Relaxed surfaces of InIrO4 (P21/c)

Miller indices refer to the conventional cell with roughly a = 5.7 Å, b = 4.7 Å, c = 5.6 Å, beta = 108.4°. A slab's termination, or an adsorbate's site, needn't be the most stable one. Unless it was free, the lattice is the bulk crystal's, which may come from another functional.

A (11-1) slab (16 In, 16 Ir and 64 O atoms), relaxed in r2SCAN:
96
Lattice="7.2583 0 0 -1.6297 11.8563 0 0 0 26.8438" pbc="T T F"
O 5.13 3.114 7.152
O 0.686 9.042 7.152
O 6.112 5.777 7.266
O 1.668 11.704 7.266
O 6.032 0.364 8.219
O 1.588 6.292 8.219
O 2.381 2.489 8.336
O 5.195 8.417 8.336
In 4.216 1.441 8.43
O 0.191 3.621 8.396
Ir 5.618 4.384 8.369
O 3.806 5.181 8.418
In -0.228 7.369 8.43
O 3.005 9.549 8.396
Ir 1.174 10.312 8.369
O -0.638 11.109 8.418
In 0.565 1.429 8.571
Ir 1.995 4.405 8.615
In 3.38 7.357 8.571
Ir 4.809 10.334 8.615
O 5.055 2.981 9.645
O 0.611 8.909 9.646
O 6.235 5.736 9.798
O 1.79 11.664 9.798
O 2.028 4.46 10.472
O 4.842 10.389 10.472
O 0.365 1.386 10.622
O 3.179 7.314 10.622
O 3.029 1.834 11.575
O 5.843 7.762 11.575
O 5.283 0.661 11.715
In 4.858 2.873 11.737
Ir 6.265 5.85 11.724
O 0.839 6.589 11.715
In 0.414 8.801 11.737
Ir 1.821 11.778 11.724
O 4.427 5.092 11.787
Ir 2.633 5.835 11.797
O -0.017 11.02 11.787
Ir 5.447 11.763 11.797
In 1.204 2.83 11.93
O 6.67 3.938 11.918
In 4.018 8.758 11.93
O 2.226 9.866 11.918
O 2.082 4.396 13.004
O 4.897 10.324 13.004
O 0.377 1.22 13.166
O 3.192 7.148 13.166
O 3.475 0.024 13.678
O 6.289 5.952 13.678
O 4.584 2.777 13.84
O 0.14 8.705 13.84
O -0.004 3.235 14.926
In 5.463 4.342 14.914
O 2.811 9.163 14.926
In 1.019 10.27 14.914
Ir 4.034 1.337 15.046
Ir -0.41 7.266 15.046
O 5.828 0.583 15.128
Ir 0.401 1.323 15.12
O 2.24 2.08 15.057
In 1.809 4.3 15.107
O 1.384 6.511 15.128
Ir 3.216 7.251 15.12
O 5.054 8.009 15.057
In 4.623 10.228 15.107
O 3.638 5.338 15.269
O -0.806 11.266 15.269
O 6.302 5.786 16.222
O 1.858 11.714 16.222
O 4.639 2.712 16.372
O 0.195 8.64 16.372
O 0.433 1.436 17.046
O 3.247 7.364 17.046
O 1.612 4.191 17.198
O 4.426 10.119 17.198
Ir 4.672 2.767 18.229
Ir 0.228 8.695 18.229
In 6.102 5.744 18.273
In 1.658 11.672 18.273
O 2.861 1.992 18.426
O 6.476 3.551 18.448
In 2.45 5.732 18.413
O 5.675 7.92 18.426
O 2.032 9.479 18.448
In 5.265 11.66 18.413
Ir 1.049 2.788 18.475
O 4.286 4.684 18.508
Ir 3.863 8.716 18.475
O -0.158 10.612 18.508
O 5.079 0.881 18.625
O 0.635 6.809 18.625
O 0.555 1.396 19.578
O 3.37 7.324 19.578
O 1.537 4.058 19.691
O 4.351 9.986 19.692

A (111) slab (16 In, 16 Ir and 64 O atoms), relaxed in r2SCAN:
96
Lattice="7.2583 0 0 3.1984 14.4685 0 0 0 24.4421" pbc="T T F"
O 4.427 2.458 7.125
O 6.027 9.692 7.125
O 2.003 0.482 7.338
O 6.615 4.548 7.312
O 3.602 7.716 7.338
O 8.215 11.782 7.312
O 1.801 5.688 7.648
O 3.4 12.922 7.648
In 2.759 2.38 8.22
In 6.117 2.566 8.21
In 4.358 9.614 8.22
In 7.716 9.8 8.21
Ir 7.272 5.94 8.27
Ir 3.532 6.174 8.288
Ir 8.872 13.174 8.271
Ir 5.131 13.408 8.288
O 6.213 0.549 8.941
O 5.443 6.418 8.897
O 7.812 7.784 8.941
O 7.042 13.652 8.897
O 0.893 2.88 9.032
O 2.492 10.114 9.033
O 3.596 4.419 9.156
O 5.195 11.653 9.156
O 3.238 7.049 9.932
O 4.837 14.283 9.932
O 3.598 2.061 10.132
O 7.789 5.56 10.079
O 5.197 9.295 10.132
O 9.388 12.794 10.079
O 5.985 3.401 10.233
O 7.584 10.635 10.233
In 7.035 0.269 10.845
Ir 7.847 3.748 10.836
In 8.634 7.503 10.845
Ir 9.447 10.982 10.836
In 3.517 0.089 10.893
Ir 4.181 3.758 10.904
In 5.117 7.323 10.893
Ir 5.78 10.992 10.904
O 2.402 4.12 11.54
O 4.001 11.354 11.54
O 0.68 2.042 11.725
O 4.773 5.423 11.73
O 2.279 9.276 11.725
O 6.372 12.657 11.73
O 5.267 0.517 11.936
O 6.866 7.751 11.936
O 7.412 4.64 12.506
O 9.012 11.874 12.506
O 4.741 3.115 12.717
O 2.248 6.968 12.712
O 6.34 10.349 12.717
O 3.847 14.202 12.712
O 3.019 1.037 12.902
O 4.618 8.272 12.902
Ir 1.241 1.399 13.538
In 1.904 5.068 13.549
Ir 2.84 8.633 13.538
In 3.503 12.302 13.549
Ir 4.832 1.409 13.606
In 5.645 4.888 13.597
Ir 6.431 8.643 13.606
In 7.244 12.122 13.597
O 6.695 1.756 14.209
O 8.294 8.991 14.209
O 1.824 3.096 14.31
O 3.423 10.331 14.31
O 6.49 6.831 14.363
O 8.089 14.065 14.363
O 3.783 5.342 14.51
O 5.382 12.576 14.51
O 1.825 0.738 15.286
O 3.424 7.972 15.286
O 4.529 2.277 15.41
O 6.128 9.512 15.41
O 6.467 4.607 15.501
O 1.577 5.973 15.545
O 8.066 11.842 15.501
O 3.176 13.208 15.545
In 6.563 2.591 16.232
In 2.663 2.777 16.222
Ir 3.489 6.218 16.154
Ir 7.006 6.451 16.172
In 8.162 9.825 16.232
In 4.262 10.011 16.222
Ir 5.088 13.452 16.154
Ir 8.606 13.686 16.172
O 5.22 6.703 16.794
O 6.819 13.938 16.794
O 6.064 0.609 17.13
O 3.418 4.675 17.104
O 7.663 7.843 17.13
O 5.017 11.91 17.104
O 0.994 2.699 17.317
O 2.593 9.934 17.317

A (001) slab (8 In, 8 Ir and 32 O atoms), relaxed in r2SCAN:
48
Lattice="4.6831 0 0 0 11.4822 0 0 0 24.033" pbc="T T F"
O 1.562 0.581 7.334
O 0.958 3.719 7.25
O 1.562 6.322 7.334
O 0.958 9.46 7.25
In 0.105 1.931 8.112
In 0.105 7.672 8.111
Ir 2.152 4.768 8.162
Ir 2.152 10.509 8.162
O 3.082 3.008 8.698
O 3.082 8.749 8.698
O 3.668 0.018 8.978
O 3.668 5.76 8.978
O 1.426 4.496 9.904
O 1.426 10.237 9.904
O 0.775 1.494 10.037
O 0.775 7.235 10.037
In 2.44 2.632 10.684
Ir 4.664 5.57 10.698
In 2.44 8.373 10.684
Ir 4.664 11.311 10.698
O 3.976 3.882 11.384
O 3.976 9.623 11.384
O 3.289 0.842 11.595
O 3.289 6.583 11.595
O 0.948 5.452 12.438
O 0.948 11.193 12.438
O 1.635 2.412 12.649
O 1.635 8.153 12.649
Ir 2.322 0.724 13.335
In 0.098 3.662 13.349
Ir 2.322 6.465 13.335
In 0.098 9.403 13.349
O 3.116 4.8 13.996
O 3.117 10.541 13.996
O 3.767 1.798 14.129
O 3.767 7.539 14.129
O 1.326 0.535 15.055
O 1.326 6.276 15.055
O 0.74 3.286 15.335
O 0.74 9.027 15.335
Ir 4.493 1.526 15.871
In 2.446 4.363 15.921
Ir 4.493 7.268 15.871
In 2.446 10.104 15.922
O 3.904 5.713 16.699
O 3.904 11.454 16.699
O 3.3 2.575 16.783
O 3.3 8.316 16.783

A (21-1) slab (20 In, 20 Ir and 80 O atoms, net moment 1.5 μB), relaxed in r2SCAN:
120
Lattice="7.2583 0 0 -0.4147 16.1185 0 0 0 27.3252" pbc="T T F"
O -0.015 14.31 7.069
O 1.561 11.622 7.29
O 4.267 11.888 7.728
In 5.47 13.644 7.711
In 1.73 13.76 7.901
O 3.591 14.632 8.002
O 0.659 9.104 8.139
O 1.343 0.87 8.254
O 7.058 3.056 8.589
O 6.586 11.488 8.68
Ir 1.106 10.725 8.827
Ir 1.609 2.506 8.973
Ir 4.792 10.794 9.088
O 5.676 0.693 9.164
Ir 5.35 2.543 9.168
O 2.953 10.016 9.182
O 3.513 1.87 9.321
O 5.211 8.973 9.304
O 6.14 6.265 9.524
O 2.035 4.224 9.624
O 1.816 12.411 9.652
O 5.982 14.156 9.666
In -0.162 8.057 9.933
In 3.405 15.892 9.868
O 1.535 14.896 10.043
In -0.245 15.952 9.985
O 5.031 4.02 10.104
O 1.64 6.98 10.091
In 3.374 8.124 10.118
O 0.979 1.68 10.601
O 0.583 9.912 10.572
O 4.728 11.634 10.702
O 3.842 6.154 10.88
O 3.691 14.04 11.04
Ir 2.055 5.348 11.108
Ir 5.673 5.457 11.153
Ir 1.865 13.342 11.304
Ir 5.491 13.385 11.367
O 0.202 4.68 11.481
O 0.018 12.687 11.64
O 3.446 0.664 11.934
O 6.266 7.19 11.892
O 3.175 8.925 12.027
O 6.109 15.154 11.956
O 2.422 3.699 12.176
O 2.213 11.735 12.335
In 0.568 2.666 12.397
In 4.177 2.605 12.51
In 0.387 10.7 12.542
O 6.024 1.588 12.643
O 5.106 4.494 12.782
O 2.004 6.291 12.827
O 5.824 9.693 12.787
In 3.997 10.73 12.767
O 4.969 12.539 13.044
O 1.809 14.316 12.984
O 1.039 0.639 13.325
O 0.831 8.696 13.403
Ir 2.622 7.995 13.663
Ir 6.251 7.995 13.663
Ir 2.415 16.054 13.663
Ir 6.044 16.054 13.663
O 4.413 7.294 13.922
O 4.205 15.351 14.001
O 3.436 1.674 14.341
O 0.275 3.451 14.281
O 6.679 6.297 14.538
O 3.24 9.699 14.498
O 0.139 11.496 14.543
In 1.248 5.26 14.558
O 6.479 14.402 14.682
In 4.857 5.29 14.783
In 1.067 13.385 14.815
In 4.677 13.324 14.928
O 3.032 4.255 14.99
O 2.823 12.291 15.15
O 2.07 7.065 15.298
O 6.394 0.836 15.369
O 6.237 8.8 15.433
O 1.798 15.326 15.392
O 5.226 3.303 15.685
O 5.042 11.31 15.844
Ir 3.379 2.648 16.021
Ir 7.012 2.605 15.958
Ir 6.83 10.533 16.173
Ir 3.19 10.642 16.217
O 1.553 1.95 16.285
O 1.403 9.836 16.445
O 0.516 4.356 16.623
O 4.266 14.31 16.724
O 4.661 6.078 16.753
In 1.87 7.866 17.208
O 3.604 9.01 17.234
O 0.213 11.97 17.221
In 5.49 0.038 17.34
O 3.709 1.094 17.282
In 5.406 7.933 17.392
In 1.839 0.098 17.457
O 6.52 1.834 17.659
O 3.428 3.579 17.673
O 3.21 11.766 17.701
O 6.362 9.725 17.801
O 0.034 7.017 18.021
O 1.731 14.12 18.004
O 2.292 5.974 18.143
Ir 0.453 5.196 18.237
Ir -0.106 13.447 18.157
O 6.827 15.297 18.161
Ir 3.636 13.484 18.352
Ir 4.138 5.265 18.498
O 5.916 4.502 18.645
O 5.445 12.934 18.736
O 3.901 15.12 19.072
O 4.586 6.886 19.186
O 1.654 1.358 19.323
In 3.514 2.23 19.425
In 7.032 2.346 19.614
O 0.977 4.102 19.598
O 3.684 4.368 20.035
O 5.26 1.68 20.256

A (12-2) slab (12 In, 12 Ir and 48 O atoms, net moment 1.5 μB), relaxed in r2SCAN with the first 28 atoms held:
72
Lattice="7.2583 0 0 1.3919 10.9251 0 0 0 25.0115" pbc="T T F"
O 2.064 1.867 10.538
In 4.029 6.425 10.727
In 7.659 6.425 10.727
O 4.603 0.058 10.916
O 2.217 7.399 11.177
O 7.232 8.527 11.434
O 3.185 4.484 11.516
Ir 1.807 9.252 11.616
Ir 5.436 9.252 11.616
O 6.297 3.095 11.716
O 3.641 9.977 11.799
O 7.265 0.181 12.056
O 4.878 7.522 12.317
In 1.823 1.155 12.506
In 5.452 1.155 12.506
O 7.417 5.713 12.695
O 3.639 2.128 12.956
O 1.396 3.257 13.213
O 5.999 10.139 13.295
Ir 3.23 3.982 13.395
Ir 6.859 3.982 13.395
O 1.853 8.75 13.495
O 5.063 4.707 13.577
O 2.821 5.836 13.834
O 6.3 2.252 14.095
In 1.008 6.81 14.284
In 4.637 6.81 14.284
O 1.582 0.443 14.473
O 5.558 7.386 7.248
O 1.727 10.554 7.323
O 3.124 8.285 7.791
O 6.212 3.929 7.949
In 5.007 5.563 7.888
Ir 1.398 8.931 8.15
O 2.202 2.791 8.165
Ir 4.931 8.933 8.157
O 6.745 9.694 8.226
O 4.477 10.817 8.257
In 1.294 0.932 8.724
O 7.966 7.377 8.769
In 4.891 0.745 8.982
O 3.288 5.306 9.027
O 6.705 1.709 9.328
O 4.472 2.797 9.658
Ir 2.648 3.557 9.812
Ir 6.318 3.563 9.793
O 1.88 9.884 9.774
O 4.871 8.345 9.936
O 0.865 4.34 10.019
O 5.854 5.541 10.052
O 6.464 7.645 14.996
O 4.226 8.881 14.965
O 7.516 4.844 15.074
O 3.218 3.36 15.242
Ir 2.416 9.628 15.247
Ir 6.039 9.655 15.215
O 7.854 10.412 15.413
O 4.257 0.586 15.649
O 1.862 7.988 15.904
In 6.042 1.572 16.034
In 2.409 1.399 16.205
O 4.458 6.062 16.311
O 0.587 2.395 16.724
O 5.648 3.626 16.783
Ir 3.771 4.276 16.839
O 2.901 10.41 16.828
Ir 7.508 4.315 16.883
O 5.988 9.251 17.063
O 2.079 4.929 17.15
In 5.963 7.234 17.15
O 3.403 2.6 17.612
O 7.054 5.775 17.997

A (100) slab (8 In, 8 Ir and 32 O atoms), relaxed in r2SCAN with the first 20 atoms held:
48
Lattice="5.5454 0 0 0 9.3663 0 0 0 25.2017" pbc="T T F"
Ir 5.525 0 10.805
Ir 2.753 2.342 10.805
Ir 5.525 4.683 10.805
Ir 2.753 7.025 10.805
O 4.321 3.327 11.506
O 1.548 3.698 11.506
O 4.321 8.01 11.506
O 1.548 8.381 11.506
O 0.078 0.75 12.601
O 2.851 1.592 12.601
O 0.078 5.433 12.601
O 2.851 6.275 12.601
In 1.822 0 13.52
In 4.595 2.342 13.52
In 1.822 4.683 13.52
In 4.595 7.025 13.52
O 0.793 3.092 14.44
O 3.566 3.933 14.44
O 0.793 7.775 14.44
O 3.566 8.616 14.44
O 2.008 0.936 7.074
O 4.781 6.09 7.074
In 0.96 2.228 8.217
In 3.733 4.797 8.217
In 3.312 0.031 8.331
In 0.54 6.994 8.331
O 2.534 7.559 8.794
O 5.307 8.832 8.794
O 2.712 3.167 8.883
O 5.485 3.858 8.883
O 3.957 1.014 10.111
O 1.224 1.306 10.094
O 3.997 5.719 10.094
O 1.185 6.011 10.111
O 2.096 0.972 15.477
O 4.868 6.053 15.478
O 4.803 1.335 15.551
O 2.03 5.689 15.551
Ir 0.849 7.127 16.22
Ir 3.622 9.264 16.22
Ir 0.839 2.348 16.271
Ir 3.611 4.677 16.271
O 2.459 3.296 16.845
O 5.232 3.729 16.845
O 2.366 8.05 16.912
O 5.139 8.341 16.912
O 0.844 1.385 17.749
O 3.616 5.639 17.75

A (201) slab (20 In, 20 Ir and 80 O atoms), relaxed in r2SCAN:
120
Lattice="4.6831 0 0 0 28.09 0 0 0 24.8896" pbc="T T F"
O 0.529 5.411 6.311
O 0.529 19.456 6.311
O 4.01 13.765 7.2
O 4.009 27.81 7.2
O 3.222 7.501 7.311
O 3.222 21.546 7.311
Ir 4.516 6.239 7.611
Ir 4.516 20.284 7.611
In 2.393 12.752 7.772
In 2.393 26.797 7.772
O 0.986 11.31 8.086
O 0.986 25.355 8.086
O 3.096 2.571 8.212
O 3.096 16.616 8.212
O 3.633 9.905 8.543
O 3.633 23.95 8.543
In 4.465 1.128 8.671
Ir 2.388 8.54 8.731
In 4.466 15.173 8.671
Ir 2.388 22.585 8.731
O 0.992 7.056 8.883
O 0.992 21.101 8.883
O 3.991 5.266 9.134
O 3.991 19.311 9.134
O 1.555 0.019 9.218
O 1.555 14.064 9.218
O 3.413 12.325 9.658
O 3.413 26.37 9.658
In 2.508 3.608 9.791
Ir 0.061 10.926 9.754
In 2.508 17.653 9.791
Ir 0.061 24.971 9.754
O 1.359 9.502 10.032
O 1.359 23.547 10.032
O 0.744 2.466 10.199
O 0.744 16.511 10.199
O 3.086 7.67 10.328
O 3.086 21.715 10.328
O 3.697 0.783 10.749
O 3.697 14.827 10.749
In 0.107 6.367 10.816
In 0.107 20.412 10.816
Ir 2.368 13.452 10.899
Ir 2.368 27.497 10.899
O 1.063 12.038 11.057
O 1.063 26.083 11.057
O 1.68 5.007 11.165
O 1.68 19.052 11.165
O 3.947 10.308 11.433
O 3.947 24.353 11.433
O 3.445 3.358 11.746
O 3.445 17.403 11.746
Ir 0.063 1.935 11.942
In 2.414 8.959 11.923
Ir 0.063 15.98 11.942
In 2.414 23.004 11.923
O 1.373 0.524 12.175
O 1.373 14.569 12.175
O 0.806 7.653 12.306
O 0.806 21.698 12.306
O 3.148 12.841 12.583
O 3.148 26.886 12.583
O 3.714 5.924 12.715
O 3.714 19.969 12.715
Ir 2.405 4.513 12.948
Ir 2.405 18.558 12.948
In 0.072 11.534 12.966
In 0.072 25.579 12.966
O 1.103 3.09 13.144
O 1.103 17.135 13.144
O 1.605 10.185 13.456
O 1.605 24.23 13.456
O 4.021 1.442 13.725
O 4.021 15.487 13.725
O 3.405 8.455 13.833
O 3.405 22.5 13.833
Ir 0.026 7.041 13.991
Ir 0.026 21.086 13.991
In 2.448 0.081 14.073
O 1.356 5.666 14.14
In 2.448 14.126 14.073
O 1.356 19.711 14.14
O 0.744 12.823 14.562
O 0.744 26.869 14.562
O 3.085 3.983 14.691
O 3.085 18.028 14.691
O 3.7 10.991 14.858
O 3.7 25.036 14.858
In 0.166 2.841 15.099
Ir 2.402 9.567 15.135
In 0.166 16.886 15.099
Ir 2.402 23.612 15.135
O 1.072 8.168 15.231
O 1.072 22.213 15.231
O 3.897 6.429 15.672
O 3.897 20.474 15.672
O 1.65 1.183 15.755
O 1.65 15.228 15.755
O 3.334 13.438 16.006
O 3.334 27.483 16.006
In 2.124 5.32 16.219
Ir 0.047 11.954 16.158
In 2.124 19.365 16.219
Ir 0.047 25.999 16.158
O 1.292 10.588 16.347
O 1.292 24.633 16.347
O 0.754 3.877 16.678
O 0.754 17.922 16.678
O 3.328 9.184 16.803
O 3.328 23.229 16.803
In 0.051 7.742 17.117
In 0.051 21.787 17.117
Ir 2.174 0.209 17.278
Ir 2.174 14.254 17.278
O 0.881 12.992 17.579
O 0.881 27.038 17.579
O 1.668 6.728 17.689
O 1.668 20.773 17.689
O 2.87 1.037 18.579
O 2.87 15.082 18.579

A (10-1) slab (12 In, 12 Ir and 48 O atoms), relaxed in r2SCAN:
72
Lattice="4.6831 0 0 0 13.1245 0 0 0 27.6676" pbc="T T F"
O 4.08 1.849 7.073
O 3.91 4.639 7.082
O 4.08 8.411 7.073
O 3.91 11.201 7.082
In 4.601 0.003 7.996
In 4.601 6.566 7.996
Ir 4.593 3.296 8.166
Ir 4.593 9.858 8.166
O 0.893 4.867 8.866
O 0.893 11.429 8.866
O 1.009 1.82 8.976
O 1.009 8.383 8.976
O 3.08 0.181 9.425
O 3.08 6.744 9.425
O 3.356 3.216 9.57
O 3.356 9.778 9.57
Ir 2.327 1.722 10.377
In 2.262 5.06 10.447
Ir 2.327 8.284 10.377
In 2.262 11.623 10.447
O 1.333 0.284 11.305
O 1.542 3.273 11.288
O 1.333 6.846 11.305
O 1.542 9.835 11.288
O 3.919 5.192 11.735
O 3.919 11.754 11.735
O 3.67 1.629 11.786
O 3.67 8.192 11.786
Ir 4.645 0.176 12.698
In 4.648 3.448 12.68
Ir 4.645 6.738 12.698
In 4.648 10.01 12.68
O 0.711 1.717 13.627
O 0.952 5.273 13.588
O 0.711 8.279 13.627
O 0.952 11.836 13.588
O 3.052 3.625 14.04
O 3.052 10.187 14.04
O 3.294 0.069 14.079
O 3.294 6.631 14.079
In 2.306 1.895 14.988
Ir 2.304 5.166 14.97
In 2.306 8.457 14.988
Ir 2.304 11.729 14.97
O 1.578 0.15 15.933
O 1.328 3.713 15.882
O 1.578 6.713 15.933
O 1.328 10.275 15.882
O 3.884 2.07 16.379
O 3.675 5.059 16.362
O 3.884 8.632 16.379
O 3.675 11.621 16.362
In 4.604 0.282 17.221
In 4.604 6.844 17.221
Ir 4.668 3.621 17.29
Ir 4.668 10.183 17.29
O 1.015 2.127 18.098
O 1.015 8.689 18.098
O 0.738 5.161 18.243
O 0.738 11.723 18.243
O 3.35 3.522 18.692
O 3.35 10.084 18.692
O 3.235 0.476 18.802
O 3.235 7.038 18.802
Ir 2.251 2.047 19.502
Ir 2.251 8.609 19.502
In 2.259 5.339 19.672
In 2.259 11.901 19.672
O 1.569 0.704 20.585
O 1.739 3.493 20.595
O 1.569 7.266 20.585
O 1.739 10.056 20.595

A (010) slab (12 In, 12 Ir and 48 O atoms), relaxed in r2SCAN:
72
Lattice="5.5454 0 0 1.8218 10.8617 0 0 0 28.0181" pbc="T T F"
O 0.397 2.003 7.138
O 4.081 7.434 7.138
O 2.106 4.251 7.184
O 5.79 9.682 7.184
In 5.475 0.055 8.071
In 3.613 5.485 8.071
Ir 1.739 2.72 8.222
Ir 5.423 8.151 8.222
O 1.793 0.841 8.815
O 5.476 6.272 8.815
O 3.465 3.39 9.063
O 1.603 8.821 9.063
O 0.668 3.42 9.58
O 4.351 8.851 9.58
O 4.505 0.909 9.73
O 2.643 6.34 9.73
Ir 4.598 2.73 10.473
Ir 2.736 8.16 10.473
In 2.729 0.084 10.556
In 6.412 5.514 10.556
O 4.69 4.535 11.236
O 2.828 9.966 11.236
O 3.013 2.071 11.451
O 6.696 7.502 11.451
O 5.787 2.035 11.867
O 3.925 7.466 11.867
O 1.916 4.551 12.098
O 5.599 9.982 12.098
In 5.53 0.024 12.838
Ir 1.812 2.746 12.844
In 3.669 5.455 12.838
Ir 5.495 8.177 12.844
O 1.747 0.936 13.565
O 5.43 6.366 13.565
O 3.394 3.437 13.814
O 1.532 8.868 13.814
O 0.621 3.437 14.204
O 4.305 8.868 14.204
O 4.519 0.936 14.454
O 2.657 6.366 14.454
In 2.758 0.024 15.18
Ir 4.584 2.746 15.174
In 6.441 5.455 15.18
Ir 2.723 8.177 15.174
O 4.688 4.551 15.92
O 2.827 9.982 15.92
O 3.014 2.035 16.151
O 6.698 7.466 16.151
O 5.785 2.071 16.567
O 3.924 7.502 16.567
O 1.917 4.535 16.782
O 5.601 9.966 16.782
In 5.501 0.084 17.462
Ir 1.825 2.73 17.545
In 3.64 5.514 17.462
Ir 5.509 8.16 17.545
O 1.732 0.909 18.288
O 5.416 6.34 18.288
O 3.44 3.42 18.438
O 1.579 8.851 18.438
O 0.692 3.39 18.955
O 4.376 8.821 18.955
O 4.566 0.841 19.203
O 2.704 6.272 19.203
Ir 4.512 2.72 19.796
Ir 2.65 8.15 19.796
In 2.702 0.055 19.947
In 6.386 5.485 19.947
O 4.879 4.251 20.834
O 3.017 9.682 20.834
O 3.17 2.003 20.88
O 1.308 7.434 20.88

A (122) slab (16 In, 16 Ir and 64 O atoms, net moment 2.2 μB), relaxed in r2SCAN with the first 37 atoms held:
96
Lattice="7.2583 0 0 0.1768 12.3993 0 0 0 27.5859" pbc="T T F"
O 7.232 1.476 11.45
O 4.878 0.146 11.596
O 3.452 7.539 11.699
O 2.997 10.294 11.871
Ir 1.807 1.965 12.015
Ir 5.436 1.965 12.015
O 0.794 6.036 12.159
O 0.34 8.791 12.332
O 5.995 3.784 12.435
O 3.641 2.454 12.58
In 1.185 10.833 12.799
In 4.814 10.833 12.799
O 5.81 6.813 13.017
O 3.456 5.483 13.163
O 1.853 0.476 13.266
O 1.398 3.232 13.439
Ir 0.385 7.302 13.582
Ir 4.014 7.302 13.582
O 6.63 11.372 13.726
O 5.999 1.728 13.899
O 4.573 9.121 14.002
O 2.218 7.791 14.147
In 3.214 3.771 14.366
In 6.844 3.771 14.366
O 4.387 12.149 14.584
O 2.033 10.82 14.73
O 0.43 5.813 14.833
O 7.234 8.568 15.006
Ir 2.415 0.239 15.149
Ir 6.044 0.239 15.149
O 5.031 4.31 15.293
O 4.576 7.065 15.466
O 2.973 2.059 15.569
O 0.619 0.729 15.715
In 1.792 9.107 15.933
In 5.421 9.107 15.933
O 2.788 5.087 16.151
O 7.334 7.11 7.118
O 4.882 5.092 7.679
In 5.598 7.119 8.161
O 0.623 1.964 8.288
In 1.702 7.188 8.273
O 3.044 3.155 8.428
O 5.649 0.005 8.605
O 6.494 9.386 8.715
O 3.71 7.793 8.766
Ir 4.769 3.775 8.941
Ir 1.253 3.503 9.009
O 3.373 10.502 9.231
O 1.794 5.426 9.329
O 6.686 4.119 9.496
In 0.101 0.296 9.62
In 3.97 0.093 9.697
O 1.57 8.564 9.883
O 6.471 7.235 10.088
O 4.824 2.268 10.178
O 4.463 5.027 10.325
O 2.118 0.746 10.422
Ir 3.404 9.096 10.384
Ir 6.994 9.089 10.418
O 0.337 10.884 10.801
O 1.791 3.527 10.855
O 5.218 9.531 11.048
In 6.309 5.468 11.235
In 2.614 5.584 11.243
O 0.466 3.72 16.334
O 6.296 11.07 16.324
O 5.677 1.434 16.652
Ir 1.008 5.576 16.693
Ir 4.617 5.609 16.72
O 3.606 9.644 16.848
O 3.146 12.382 17.042
O 1.611 7.398 17.076
O 6.466 6.051 17.274
In 3.865 1.93 17.522
In 0.235 1.953 17.579
O 1.385 10.388 17.741
O 4.586 4.045 17.861
O 6.23 9.126 17.876
Ir 6.808 11.03 18.178
O 4.29 6.858 18.314
Ir 3.286 10.835 18.269
O 1.53 5.447 18.573
O 2.086 2.272 18.676
O 5.035 11.454 18.733
O 0.102 0.168 18.816
In 6.318 7.333 19.031
In 2.452 7.637 19.001
O 7.163 3.359 19.223
O 4.874 2.111 19.431
Ir 1.753 3.92 19.53
O 3.28 9.556 19.564
Ir 5.267 3.9 19.684
O 0.749 7.739 20.053
O 3.441 4.288 20.237
O 5.882 5.51 20.259

A (32-2) slab (16 In, 16 Ir and 64 O atoms, net moment 0.6 μB), relaxed in r2SCAN with the first 37 atoms held:
96
Lattice="7.2583 0 0 2.607 13.689 0 0 0 26.7471" pbc="T T F"
O 1.034 0.014 11.285
O 3.181 8.348 11.428
Ir 5.436 12.989 11.507
Ir 9.066 12.989 11.507
O 5.085 3.941 11.585
O 7.232 12.275 11.728
O 2.06 5.603 11.953
O 2.217 11.177 12.095
In 4.029 10.111 12.216
In 7.659 10.111 12.216
O 5.842 9.045 12.338
O 3.392 0.93 12.48
O 8.085 7.947 12.705
O 7.625 2.592 12.848
Ir 2.622 7.233 12.926
Ir 6.251 7.233 12.926
O 4.878 11.874 13.004
O 4.418 6.519 13.147
O 9.111 13.536 13.372
O 6.661 5.421 13.514
In 1.215 4.355 13.636
In 4.844 4.355 13.636
O 3.028 3.289 13.757
O 3.185 8.863 13.899
O 5.271 2.191 14.124
Ir 3.437 1.477 14.346
Ir 7.066 1.477 14.346
O 7.417 10.525 14.267
O 2.064 6.118 14.424
O 1.604 0.763 14.567
O 6.297 7.78 14.792
O 6.453 13.354 14.934
In 4.637 12.288 15.055
In 8.266 12.288 15.055
O 2.821 11.223 15.177
O 7.629 3.108 15.319
O 5.063 10.125 15.544
O 8.785 11.925 7.225
O 4.591 0.942 7.45
O 7.897 9.244 7.677
O 4.179 12.323 7.831
In 2.773 0.318 8.032
In 6.331 0.288 8.224
O 6.524 11.514 8.447
O 0.878 1.265 8.524
O 6.148 6.08 8.584
Ir 8.327 10.771 8.568
O 2.949 10.027 8.768
Ir 4.757 10.812 8.775
O 5.177 8.882 8.986
O 5.19 3.501 9.112
O 1.589 6.804 9.309
In 7.021 7.911 9.331
In 3.351 7.939 9.403
O 8.956 12.374 9.687
O 3.836 5.798 9.809
O 3.35 0.438 10.028
Ir 5.66 5.011 10
O 7.487 4.285 10.216
Ir 2.03 5.102 10.171
O 7.837 9.669 10.164
O 2.464 3.225 10.414
O 6.077 1.098 10.646
In 0.677 2.101 10.599
O 4.839 11.331 10.56
In 4.281 2.182 10.79
O 6.232 6.669 11.07
O 4.662 4.775 15.684
Ir 3.222 9.419 15.823
Ir 6.848 9.39 15.78
O 6.466 0.387 15.874
O 8.684 8.639 15.976
O 3.456 2.066 16.219
In 1.836 6.579 16.433
In 5.434 6.586 16.549
O 3.637 7.61 16.501
O 7.658 10.834 16.812
O 7.271 5.62 16.933
O 2.216 4.496 17.001
O 4.382 13.001 17.009
Ir 7.647 3.716 17.078
Ir 4.041 3.76 17.25
O 6.378 8.391 17.262
O 5.839 2.988 17.44
O 3.286 10.15 17.543
In 6.347 0.894 17.9
O 0.816 2.084 18.004
In 2.619 0.958 18.107
O 4.511 5.281 18.142
Ir 7.316 11.891 18.297
O 9.195 12.473 18.311
Ir 3.816 11.792 18.385
O 4.501 0.063 18.646
O 5.595 11.213 18.562
O 3.53 2.776 18.719
O 4.154 13.326 19.427
